Cs2PbCl2At2 (I4/mmm)

This crystal was built from Cs2SnCl2At2 (I4/mmm; itself a constructed crystal) by replacing Sn by Pb.

We optimised the atoms and lattice with plane-wave r2SCAN in VASP, keeping the symmetry. For comparison we relaxed it with the hybrid HSE06 (VASP) and PBEsol (VASP).

Computing times, on virtual CPUs of a shared AMD EPYC server
Method | k-points | One run
r2SCAN (VASP) | 5×5×5 | 4.1 min on 1 CPU
PBEsol (VASP) | 5×5×5 | 3.4 min on 1 CPU
TASK (VASP) | 5×5×5 | 3.4 min on 1 CPU
SCAN (VASP) | 5×5×5 | 3.4 min on 2 CPUs
HSE06 (VASP) | 3×3×3 | 2.1 min on 16 CPUs
One run is the wall time to compute the 7-atom cell from scratch, at fixed geometry with those k-points, plus any analysis of its bands, orbitals and charges, which differs between methods. Semilocal runs correct the energies, forces and stresses of HSE06 (VASP) for a coarse k-mesh, and a single run's time leaves them out.

Spin-orbit coupling is left out of the properties listed below, though the crystal holds Pb. Spin-orbit coupling splits the 6p bands of At by 2 eV or more, so the gaps, masses and densities of states of a method without it are rough. The HSE06 k-mesh is coarse, which can put its gap about 0.05 eV off.

The crystal is tetragonal (I4/mmm). Its primitive cell in POSCAR format:
Cs2PbCl2At2
1.0
0 -5.7255 0
-5.7255 0 0
2.8627 -2.8627 -9.7398
Cl Pb Cs At
2 1 2 2
Direct
0.5 0 0
0 0.5 0
0 0 0
0.3738 0.6262 0.2525
0.6262 0.3738 0.7475
0.1689 0.8311 0.6621
0.8311 0.1689 0.3379

Property | Method and value
Band gap (eV) | r2SCAN gives 2.70, HSE06 gives 3.06, PBEsol gives 2.18
Formation energy (eV/atom) | r2SCAN gives −1.691, HSE06 gives −1.617, PBEsol gives −1.437
Volume per atom (Å³) | r2SCAN gives 45.61, HSE06 gives 46.40, PBEsol gives 43.59
Mean static permittivity | PBEsol gives 11.2
Bulk modulus (GPa) | r2SCAN gives 14, PBEsol gives 15
Harmonic-mean electron mass (m_e) | r2SCAN gives 0.342, HSE06 gives 0.334, PBEsol gives 0.306

In r2SCAN the gap is direct; the valence edge is mainly At p, Cl p and Pb s; the conduction edge is mainly Pb p.

At 0 K, PBEsol finds no imaginary vibration at the zone centre.